Relaxed surfaces of PdCu (Pm-3m)

Miller indices refer to the conventional cell with roughly a = 3.0 Å. A slab's termination, or an adsorbate's site, needn't be the most stable one. Unless it was free, the lattice is the bulk crystal's, which may come from another functional.

A (110) slab (7 Cu and 7 Pd atoms), relaxed in r2SCAN:
14
Lattice="2.9799 0 0 0 4.2142 0 0 0 26.9225" pbc="T T F"
Cu 1.49 0 7.165
Pd 0 2.107 7.171
Cu 1.49 2.107 9.249
Pd 0 0 9.252
Cu 1.49 0 11.356
Pd 0 2.107 11.355
Pd 0 0 13.461
Cu 1.49 2.107 13.461
Cu 1.49 0 15.567
Pd 0 2.107 15.568
Pd 0 0 17.671
Cu 1.49 2.107 17.674
Cu 1.49 0 19.758
Pd 0 2.107 19.751

A (211) slab (13 Cu and 13 Pd atoms), relaxed in r2SCAN:
26
Lattice="4.2142 0 0 0 5.1613 0 0 0 28.8783" pbc="T T F"
Pd 0 1.688 7.284
Cu 0 4.249 7.309
Pd 2.107 0.153 8.285
Cu 2.107 2.774 8.261
Cu 0 0.812 9.627
Pd 0 3.403 9.64
Cu 2.107 4.372 10.744
Pd 2.107 1.78 10.771
Cu 0 2.566 12.038
Pd 0 5.152 12.022
Cu 2.107 0.881 13.217
Pd 2.107 3.462 13.213
Pd 0 1.72 14.439
Cu 0 4.301 14.439
Cu 2.107 2.56 15.661
Pd 2.107 5.14 15.666
Cu 0 0.875 16.84
Pd 0 3.45 16.857
Pd 2.107 1.661 18.107
Cu 2.107 4.23 18.135
Pd 0 0.038 19.239
Cu 0 2.629 19.251
Cu 2.107 0.667 20.617
Pd 2.107 3.288 20.594
Pd 0 1.752 21.595
Cu 0 4.353 21.57

A (210) slab (24 Cu and 24 Pd atoms), relaxed in r2SCAN:
48
Lattice="2.9799 0 0 0 13.3264 0 0 0 30.2717" pbc="T T F"
Pd 0 13.286 7.385
Cu 1.49 1.97 7.922
Cu 1.49 8.584 7.935
Pd 0 4.017 8.405
Pd 0 10.625 8.372
Cu 1.49 6.09 8.921
Cu 1.49 12.545 9.308
Pd 0 1.264 9.891
Pd 0 7.973 9.852
Cu 1.49 3.329 10.366
Cu 1.49 10.032 10.387
Pd 0 5.36 10.951
Pd 0 11.953 11.3
Cu 1.49 7.278 11.841
Cu 1.49 0.651 11.906
Pd 0 2.708 12.382
Pd 0 9.313 12.419
Cu 1.49 4.74 12.973
Cu 1.49 11.239 13.287
Pd 0 6.672 13.839
Pd 0 13.27 13.886
Cu 1.49 2 14.366
Cu 1.49 8.703 14.434
Pd 0 4.023 14.977
Pd 0 10.636 15.295
Cu 1.49 5.956 15.837
Cu 1.49 12.659 15.906
Pd 0 1.389 16.386
Pd 0 7.987 16.433
Cu 1.49 3.42 16.985
Cu 1.49 9.919 17.299
Pd 0 5.346 17.852
Pd 0 11.951 17.889
Cu 1.49 0.681 18.366
Cu 1.49 7.381 18.431
Pd 0 2.706 18.971
Pd 0 9.299 19.321
Cu 1.49 4.627 19.885
Cu 1.49 11.33 19.906
Pd 0 0.069 20.381
Pd 0 6.686 20.419
Cu 1.49 2.114 20.963
Cu 1.49 8.569 21.35
Pd 0 4.034 21.9
Pd 0 10.642 21.867
Cu 1.49 6.075 22.336
Cu 1.49 12.689 22.35
Pd 0 1.373 22.887

A (100) slab (5 Cu and 5 Pd atoms), relaxed in r2SCAN with the first 4 atoms held:
10
Lattice="2.9799 0 0 0 2.9799 0 0 0 27.6894" pbc="T T F"
Cu 1.49 1.49 11.61
Pd 0 0 13.1
Cu 1.49 1.49 14.59
Pd 0 0 16.08
Pd 0 0 7.195
Cu 1.49 1.49 8.646
Pd 0 0 10.124
Cu 1.49 1.49 17.579
Pd 0 0 19.077
Cu 1.49 1.49 20.485
